Relaxed structures from a DFT study of SiO2 (P3121); α-quartz structure, in shear on (01-11) along [2-1-10]

They can include metastable forms, forms that only their symmetry keeps from distorting, and reference structures, such as a clean host or a free molecule. Many lattices were held, and may come from another functional.

The crystal (6 O and 3 Si atoms), relaxed in r2SCAN with its shear strain held at 1.4% and its other strains free:
9
Lattice="4.9143 0 0 -2.4073 2.6313 3.345 0.0419 -4.2528 3.345" pbc="T T T"
Si 2.316 -1.413 1.126
O 1.371 -0.217 1.656
O 3.291 -1.936 2.305
O 0.801 1.783 3.247
Si -1.089 -1.606 3.79
O 0.372 -2.264 3.985
O -1.02 -0.002 3.977
O 2.832 -2.228 4.902
Si 1.364 -2.857 5.116

The crystal (6 O and 3 Si atoms), relaxed in r2SCAN with its shear strain held at 3.5% and its other strains free:
9
Lattice="4.9163 0 0 -2.3332 2.636 3.3431 0.1044 -4.2506 3.3431" pbc="T T T"
Si 2.34 -1.405 1.143
O 1.386 -0.225 1.693
O 3.375 -1.888 2.287
O 0.835 1.819 3.227
Si -0.997 -1.605 3.779
O 0.456 -2.288 3.959
O -0.908 -0.011 4.023
O 2.92 -2.246 4.874
Si 1.449 -2.859 5.102

The crystal (6 O and 3 Si atoms), relaxed in r2SCAN with its shear strain held at 7% and its other strains free:
9
Lattice="4.9208 0 0 -2.2122 2.6469 3.3364 0.2115 -4.2407 3.3364" pbc="T T T"
Si 2.386 -1.391 1.169
O 1.416 -0.235 1.748
O 3.51 -1.797 2.259
O 0.889 1.871 3.191
Si -0.844 -1.596 3.758
O 0.592 -2.325 3.913
O -0.712 -0.024 4.098
O 3.064 -2.263 4.821
Si 1.591 -2.856 5.071

The crystal (6 O and 3 Si atoms), relaxed in r2SCAN with its shear strain held at 10.5% and its other strains free:
9
Lattice="4.9234 0 0 -2.0916 2.6578 3.3252 0.3209 -4.2241 3.3252" pbc="T T T"
Si 2.436 -1.376 1.192
O 1.453 -0.241 1.795
O 3.635 -1.703 2.23
O 0.946 1.914 3.155
Si -0.692 -1.579 3.73
O 0.724 -2.357 3.866
O -0.508 -0.035 4.162
O 3.204 -2.265 4.764
Si 1.733 -2.847 5.034

The crystal (6 O and 3 Si atoms), relaxed in r2SCAN with its shear strain held at 14% and its other strains free:
9
Lattice="4.9183 0 0 -1.9651 2.66 3.3129 0.4269 -4.2022 3.3129" pbc="T T T"
Si 2.483 -1.364 1.211
O 1.497 -0.246 1.842
O 3.742 -1.63 2.203
O 1.011 1.948 3.127
Si -0.544 -1.561 3.696
O 0.853 -2.381 3.825
O -0.308 -0.046 4.2
O 3.34 -2.257 4.712
Si 1.874 -2.833 5.001

The crystal (6 O and 3 Si atoms), relaxed in r2SCAN with its shear strain held at 17.5% and its other strains free:
9
Lattice="4.8938 0 0 -1.8294 2.6704 3.3017 0.5336 -4.1833 3.3017" pbc="T T T"
Si 2.514 -1.357 1.227
O 1.526 -0.246 1.872
O 3.814 -1.571 2.186
O 1.086 1.974 3.107
Si -0.391 -1.537 3.664
O 0.999 -2.376 3.786
O -0.126 -0.044 4.227
O 3.486 -2.261 4.675
Si 2.017 -2.817 4.971

The crystal (6 O and 3 Si atoms), relaxed in r2SCAN with its shear strain held at 21% and its other strains free:
9
Lattice="4.8513 0 0 -1.6862 2.6877 3.2921 0.643 -4.1625 3.2921" pbc="T T T"
Si 2.529 -1.352 1.243
O 1.541 -0.241 1.893
O 3.859 -1.525 2.178
O 1.168 2.001 3.094
Si -0.233 -1.505 3.631
O 1.165 -2.342 3.75
O 0.036 -0.03 4.244
O 3.645 -2.274 4.649
Si 2.166 -2.793 4.947

The crystal (6 O and 3 Si atoms), relaxed in r2SCAN with its shear strain held at 24.5% and its other strains free:
9
Lattice="4.8029 0 0 -1.5476 2.7167 3.2818 0.7644 -4.1305 3.2818" pbc="T T T"
Si 2.544 -1.344 1.259
O 1.549 -0.231 1.907
O 3.898 -1.473 2.174
O 1.249 2.033 3.08
Si -0.069 -1.456 3.596
O 1.345 -2.279 3.716
O 0.189 0 4.264
O 3.816 -2.287 4.617
Si 2.323 -2.751 4.924

The crystal (6 O and 3 Si atoms), relaxed in r2SCAN with its shear strain held at 28% and its other strains free:
9
Lattice="4.7591 0 0 -1.4216 2.7552 3.2697 0.9025 -4.0825 3.2697" pbc="T T T"
Si 2.569 -1.329 1.276
O 1.559 -0.218 1.922
O 3.946 -1.408 2.167
O 1.33 2.072 3.066
Si 0.101 -1.386 3.553
O 1.53 -2.198 3.687
O 0.339 0.047 4.286
O 3.995 -2.283 4.57
Si 2.493 -2.689 4.899

The crystal (6 O and 3 Si atoms), relaxed in r2SCAN with its shear strain held at 35% and its other strains free:
9
Lattice="4.7479 0 0 -1.2986 2.8855 3.2082 1.3254 -3.8607 3.2082" pbc="T T T"
Si 2.721 -1.254 1.312
O 1.625 -0.176 1.989
O 4.141 -1.181 2.091
O 1.444 2.225 3.001
Si 0.511 -1.121 3.374
O 1.951 -1.953 3.624
O 0.633 0.229 4.306
O 4.448 -2.132 4.373
Si 2.951 -2.396 4.804

The crystal (6 O and 3 Si atoms), relaxed in r2SCAN with its shear strain held at 31.5% and its other strains free:
9
Lattice="4.7374 0 0 -1.347 2.8255 3.24 1.1057 -3.9711 3.24" pbc="T T T"
Si 2.628 -1.289 1.295
O 1.58 -0.194 1.955
O 4.03 -1.296 2.132
O 1.384 2.154 3.033
Si 0.308 -1.252 3.466
O 1.744 -2.067 3.648
O 0.484 0.143 4.297
O 4.218 -2.211 4.479
Si 2.714 -2.542 4.854

The crystal (6 O and 3 Si atoms), relaxed in r2SCAN with its shear strain held at 29.75% and its other strains free:
9
Lattice="4.7444 0 0 -1.3762 2.788 3.2569 0.9942 -4.0331 3.2569" pbc="T T T"
Si 2.592 -1.312 1.286
O 1.566 -0.206 1.935
O 3.981 -1.358 2.153
O 1.364 2.11 3.052
Si 0.199 -1.326 3.515
O 1.634 -2.135 3.668
O 0.41 0.091 4.291
O 4.101 -2.255 4.531
Si 2.596 -2.624 4.879

The crystal (6 O and 3 Si atoms), relaxed in PBEsol with its shear strain held at 1.4% and its other strains free:
9
Lattice="4.9491 0 0 -2.4246 2.6524 3.3664 0.0426 -4.2754 3.3664" pbc="T T T"
Si 2.34 -1.42 1.134
O 1.384 -0.218 1.656
O 3.323 -1.934 2.321
O 0.813 1.79 3.265
Si -1.1 -1.607 3.82
O 0.364 -2.28 4.012
O -1.023 0.004 4.016
O 2.84 -2.229 4.93
Si 1.369 -2.873 5.144

The crystal (6 O and 3 Si atoms), relaxed in PBEsol with its shear strain held at 3.5% and its other strains free:
9
Lattice="4.9505 0 0 -2.3507 2.6564 3.3638 0.1071 -4.2721 3.3638" pbc="T T T"
Si 2.365 -1.411 1.151
O 1.397 -0.227 1.697
O 3.41 -1.883 2.302
O 0.842 1.828 3.243
Si -1.005 -1.606 3.808
O 0.45 -2.306 3.983
O -0.908 -0.007 4.065
O 2.93 -2.248 4.9
Si 1.455 -2.875 5.128

The crystal (6 O and 3 Si atoms), relaxed in PBEsol with its shear strain held at 7% and its other strains free:
9
Lattice="4.9527 0 0 -2.2289 2.6677 3.3556 0.2168 -4.2614 3.3556" pbc="T T T"
Si 2.409 -1.396 1.176
O 1.424 -0.238 1.752
O 3.546 -1.787 2.271
O 0.894 1.882 3.204
Si -0.849 -1.596 3.784
O 0.589 -2.342 3.933
O -0.709 -0.021 4.141
O 3.076 -2.267 4.844
Si 1.599 -2.871 5.094

The crystal (6 O and 3 Si atoms), relaxed in PBEsol with its shear strain held at 10.5% and its other strains free:
9
Lattice="4.9509 0 0 -2.1064 2.679 3.3415 0.3285 -4.243 3.3415" pbc="T T T"
Si 2.455 -1.38 1.199
O 1.457 -0.244 1.799
O 3.667 -1.691 2.24
O 0.949 1.927 3.165
Si -0.693 -1.578 3.751
O 0.726 -2.368 3.88
O -0.505 -0.032 4.201
O 3.221 -2.272 4.784
Si 1.743 -2.86 5.053

The crystal (6 O and 3 Si atoms), relaxed in PBEsol with its shear strain held at 14% and its other strains free:
9
Lattice="4.9354 0 0 -1.9739 2.6841 3.3257 0.4352 -4.2197 3.3257" pbc="T T T"
Si 2.491 -1.368 1.217
O 1.489 -0.247 1.845
O 3.76 -1.622 2.212
O 1.012 1.965 3.135
Si -0.539 -1.558 3.713
O 0.868 -2.38 3.829
O -0.311 -0.038 4.231
O 3.365 -2.271 4.734
Si 1.886 -2.842 5.016

The crystal (6 O and 3 Si atoms), relaxed in PBEsol with its shear strain held at 17.5% and its other strains free:
9
Lattice="4.8999 0 0 -1.8344 2.7014 3.3105 0.5468 -4.1975 3.3105" pbc="T T T"
Si 2.51 -1.36 1.233
O 1.504 -0.244 1.87
O 3.818 -1.563 2.196
O 1.085 1.998 3.112
Si -0.378 -1.527 3.675
O 1.033 -2.353 3.78
O -0.138 -0.027 4.25
O 3.526 -2.286 4.697
Si 2.036 -2.819 4.981

The crystal (6 O and 3 Si atoms), relaxed in PBEsol with its shear strain held at 21% and its other strains free:
9
Lattice="4.8527 0 0 -1.6924 2.725 3.2962 0.6638 -4.1692 3.2962" pbc="T T T"
Si 2.522 -1.352 1.25
O 1.514 -0.236 1.891
O 3.862 -1.511 2.185
O 1.161 2.033 3.093
Si -0.213 -1.486 3.634
O 1.208 -2.306 3.736
O 0.024 -0.005 4.264
O 3.692 -2.298 4.662
Si 2.19 -2.785 4.95

The crystal (6 O and 3 Si atoms), relaxed in PBEsol with its shear strain held at 24.5% and its other strains free:
9
Lattice="4.8008 0 0 -1.5573 2.7633 3.2814 0.7955 -4.1265 3.2814" pbc="T T T"
Si 2.535 -1.34 1.268
O 1.517 -0.222 1.906
O 3.899 -1.453 2.176
O 1.242 2.074 3.077
Si -0.041 -1.423 3.589
O 1.398 -2.225 3.697
O 0.171 0.039 4.278
O 3.874 -2.302 4.62
Si 2.357 -2.727 4.921

The crystal (6 O and 3 Si atoms), relaxed in PBEsol with its shear strain held at 31.5% and its other strains free:
9
Lattice="4.7562 0 0 -1.3914 2.8936 3.2197 1.1798 -3.9317 3.2197" pbc="T T T"
Si 2.642 -1.278 1.312
O 1.561 -0.175 1.963
O 4.065 -1.246 2.106
O 1.355 2.223 3.011
Si 0.36 -1.178 3.418
O 1.817 -1.99 3.608
O 0.465 0.207 4.296
O 4.307 -2.182 4.439
Si 2.786 -2.466 4.825

The crystal (6 O and 3 Si atoms), relaxed in PBEsol with its shear strain held at 29.75% and its other strains free:
9
Lattice="4.7572 0 0 -1.4163 2.8568 3.2396 1.0651 -3.9903 3.2396" pbc="T T T"
Si 2.601 -1.296 1.3
O 1.543 -0.187 1.946
O 4.011 -1.306 2.13
O 1.333 2.18 3.031
Si 0.251 -1.251 3.472
O 1.706 -2.053 3.63
O 0.392 0.159 4.295
O 4.188 -2.225 4.497
Si 2.663 -2.546 4.854

The crystal (6 O and 3 Si atoms), relaxed in PBEsol with its shear strain held at 28% and its other strains free:
9
Lattice="4.7645 0 0 -1.4501 2.8189 3.2575 0.9599 -4.0493 3.2575" pbc="T T T"
Si 2.57 -1.316 1.289
O 1.531 -0.201 1.928
O 3.964 -1.366 2.152
O 1.309 2.136 3.05
Si 0.146 -1.323 3.522
O 1.598 -2.119 3.654
O 0.319 0.108 4.292
O 4.073 -2.266 4.549
Si 2.549 -2.624 4.881

The crystal (6 O and 3 Si atoms), relaxed in RPBE with its shear strain held at 1.4% and its other strains free:
9
Lattice="5.0972 0 0 -2.5021 2.7391 3.4603 0.0516 -4.3734 3.4603" pbc="T T T"
Si 2.49 -1.452 1.166
O 1.51 -0.197 1.526
O 3.488 -1.782 2.418
O 0.897 1.669 3.326
Si -1.167 -1.591 3.978
O 0.225 -2.412 4.214
O -0.955 -0.005 4.307
O 2.775 -2.174 4.972
Si 1.375 -2.967 5.234

The crystal (6 O and 3 Si atoms), relaxed in RPBE with its shear strain held at 3.5% and its other strains free:
9
Lattice="5.0942 0 0 -2.4297 2.7363 3.4558 0.1272 -4.3672 3.4558" pbc="T T T"
Si 2.514 -1.442 1.184
O 1.512 -0.215 1.58
O 3.572 -1.735 2.397
O 0.923 1.718 3.306
Si -1.062 -1.594 3.959
O 0.323 -2.435 4.177
O -0.829 -0.024 4.345
O 2.875 -2.196 4.937
Si 1.468 -2.967 5.218

The crystal (6 O and 3 Si atoms), relaxed in RPBE with its shear strain held at 7% and its other strains free:
9
Lattice="5.087 0 0 -2.3012 2.7199 3.4436 0.2424 -4.3472 3.4436" pbc="T T T"
Si 2.555 -1.427 1.208
O 1.534 -0.238 1.675
O 3.695 -1.685 2.358
O 0.976 1.791 3.276
Si -0.898 -1.6 3.917
O 0.472 -2.476 4.122
O -0.621 -0.054 4.367
O 3.026 -2.21 4.879
Si 1.617 -2.958 5.191

The crystal (6 O and 3 Si atoms), relaxed in RPBE with its shear strain held at 10.5% and its other strains free:
9
Lattice="5.0741 0 0 -2.1664 2.7074 3.4278 0.3521 -4.3229 3.4278" pbc="T T T"
Si 2.592 -1.413 1.228
O 1.565 -0.252 1.753
O 3.803 -1.635 2.319
O 1.034 1.848 3.246
Si -0.737 -1.597 3.873
O 0.618 -2.504 4.068
O -0.417 -0.075 4.38
O 3.171 -2.214 4.823
Si 1.763 -2.944 5.159

The crystal (6 O and 3 Si atoms), relaxed in RPBE with its shear strain held at 14% and its other strains free:
9
Lattice="5.0482 0 0 -2.0205 2.6977 3.4106 0.4544 -4.3028 3.4106" pbc="T T T"
Si 2.616 -1.404 1.243
O 1.593 -0.26 1.818
O 3.879 -1.603 2.286
O 1.1 1.893 3.221
Si -0.578 -1.591 3.827
O 0.773 -2.512 4.015
O -0.232 -0.087 4.376
O 3.323 -2.226 4.781
Si 1.908 -2.931 5.128

The crystal (6 O and 3 Si atoms), relaxed in RPBE with its shear strain held at 17.5% and its other strains free:
9
Lattice="5.0114 0 0 -1.8676 2.6959 3.394 0.5544 -4.2849 3.394" pbc="T T T"
Si 2.63 -1.399 1.255
O 1.617 -0.263 1.868
O 3.937 -1.575 2.259
O 1.171 1.929 3.2
Si -0.418 -1.578 3.783
O 0.937 -2.504 3.961
O -0.058 -0.09 4.372
O 3.479 -2.243 4.751
Si 2.052 -2.917 5.098

The crystal (6 O and 3 Si atoms), relaxed in RPBE with its shear strain held at 21% and its other strains free:
9
Lattice="4.965 0 0 -1.7146 2.7086 3.3794 0.6617 -4.2667 3.3794" pbc="T T T"
Si 2.637 -1.395 1.268
O 1.629 -0.261 1.899
O 3.975 -1.544 2.244
O 1.248 1.962 3.182
Si -0.253 -1.552 3.742
O 1.117 -2.467 3.91
O 0.103 -0.077 4.371
O 3.65 -2.269 4.73
Si 2.204 -2.896 5.07

The crystal (6 O and 3 Si atoms), relaxed in RPBE with its shear strain held at 24.5% and its other strains free:
9
Lattice="4.9102 0 0 -1.5634 2.7336 3.3641 0.7787 -4.2385 3.3641" pbc="T T T"
Si 2.639 -1.386 1.28
O 1.631 -0.254 1.923
O 4.004 -1.503 2.234
O 1.326 2.001 3.164
Si -0.083 -1.511 3.698
O 1.311 -2.404 3.857
O 0.256 -0.048 4.375
O 3.833 -2.296 4.704
Si 2.363 -2.858 5.042

The crystal (6 O and 3 Si atoms), relaxed in RPBE with its shear strain held at 28% and its other strains free:
9
Lattice="4.8501 0 0 -1.424 2.7793 3.3457 0.9187 -4.1926 3.3457" pbc="T T T"
Si 2.644 -1.372 1.296
O 1.624 -0.238 1.936
O 4.03 -1.444 2.226
O 1.408 2.05 3.144
Si 0.098 -1.44 3.648
O 1.524 -2.299 3.808
O 0.394 0.008 4.383
O 4.036 -2.318 4.661
Si 2.54 -2.793 5.009

The crystal (6 O and 3 Si atoms), relaxed in RPBE with its shear strain held at 31.5% and its other strains free:
9
Lattice="4.8187 0 0 -1.3339 2.8509 3.3098 1.1146 -4.0912 3.3098" pbc="T T T"
Si 2.69 -1.337 1.315
O 1.636 -0.214 1.965
O 4.105 -1.336 2.187
O 1.466 2.131 3.104
Si 0.304 -1.312 3.561
O 1.752 -2.154 3.755
O 0.534 0.103 4.391
O 4.266 -2.275 4.56
Si 2.759 -2.658 4.952

The crystal (6 O and 3 Si atoms), relaxed in RPBE with its shear strain held at 35% and its other strains free:
9
Lattice="4.8208 0 0 -1.2975 2.9347 3.2629 1.3694 -3.9535 3.2629" pbc="T T T"
Si 2.781 -1.293 1.333
O 1.671 -0.188 2.007
O 4.219 -1.199 2.126
O 1.502 2.232 3.055
Si 0.536 -1.147 3.441
O 1.995 -1.998 3.705
O 4.529 -2.181 4.428
O 0.681 0.217 4.39
Si 3.025 -2.471 4.882

The crystal (6 O and 3 Si atoms), relaxed in RPBE with its shear strain held at 33.25% and its other strains free:
9
Lattice="4.8153 0 0 -1.3187 2.9004 3.2845 1.2503 -4.0089 3.2845" pbc="T T T"
Si 2.733 -1.309 1.325
O 1.649 -0.198 1.99
O 4.162 -1.259 2.153
O 1.477 2.194 3.077
Si 0.428 -1.217 3.494
O 1.879 -2.065 3.726
O 0.608 0.172 4.387
O 4.403 -2.214 4.493
Si 2.897 -2.547 4.916

The crystal (6 O and 3 Si atoms), relaxed in RPBE with its shear strain held at 32.37% and its other strains free:
9
Lattice="4.8153 0 0 -1.3225 2.8737 3.2978 1.1772 -4.0535 3.2978" pbc="T T T"
Si 2.708 -1.324 1.32
O 1.641 -0.206 1.975
O 4.13 -1.302 2.172
O 1.473 2.16 3.09
Si 0.363 -1.268 3.53
O 1.815 -2.11 3.74
O 0.569 0.135 4.39
O 4.332 -2.25 4.529
Si 2.824 -2.607 4.935

The crystal (6 O and 3 Si atoms), relaxed in RPBE with its shear strain held at 30.32% and its other strains free:
9
Lattice="4.8255 0 0 -1.358 2.8245 3.324 1.0415 -4.13 3.324" pbc="T T T"
Si 2.67 -1.35 1.309
O 1.629 -0.222 1.952
O 4.075 -1.377 2.204
O 1.449 2.101 3.119
Si 0.231 -1.361 3.595
O 1.673 -2.207 3.773
O 0.488 0.068 4.39
O 4.183 -2.294 4.601
Si 2.679 -2.71 4.974
